Relaxed surfaces of N11Hf9Li3 (P2/m)

Miller indices refer to the conventional cell with roughly a = 5.5 Å, b = 3.2 Å, c = 29.0 Å, beta = 93.4°. A slab's termination, or an adsorbate's site, needn't be the most stable one. Unless it was free, the lattice is the bulk crystal's, which may come from another functional.

A (001) slab (18 Hf, 6 Li and 22 N atoms), relaxed in r2SCAN:
46
Lattice="3.193 0 0 0 5.5181 0 0 0 42.716" pbc="T T F"
Li 1.597 2.654 7.406
Li 0 5.412 7.405
N 0 1.732 8.39
N 1.597 4.493 8.389
Hf 1.597 0.813 9.561
Hf 0 3.572 9.562
N 1.597 2.655 10.847
N 0 5.41 10.846
Hf 0 1.728 12.249
Hf 1.597 4.498 12.247
N 1.597 2.638 13.645
N 0 5.442 13.656
Hf 0 3.605 14.829
Hf 1.597 0.802 14.942
N 1.597 4.452 16.091
N 0 1.793 16.171
Hf 1.597 2.726 17.479
Li 0 5.463 17.459
N 1.597 0.968 18.847
N 0 3.635 18.755
Hf 1.597 4.604 19.993
Hf 0 1.79 20.066
N 0 0 21.358
N 1.597 2.759 21.358
Hf 1.597 0.914 22.723
Hf 0 3.728 22.651
N 1.597 4.55 23.869
N 0 1.883 23.961
Hf 1.597 2.792 25.237
Li 0 0.055 25.257
N 0 3.725 26.545
N 1.597 1.066 26.625
Hf 1.597 4.716 27.774
Hf 0 1.913 27.887
N 0 0.076 29.06
N 1.597 2.881 29.071
Hf 1.597 1.02 30.469
Hf 0 3.79 30.467
N 0 0.108 31.87
N 1.597 2.863 31.869
Hf 0 1.946 33.154
Hf 1.597 4.705 33.155
N 1.597 1.025 34.327
N 0 3.786 34.326
Li 0 0.106 35.311
Li 1.597 2.864 35.311
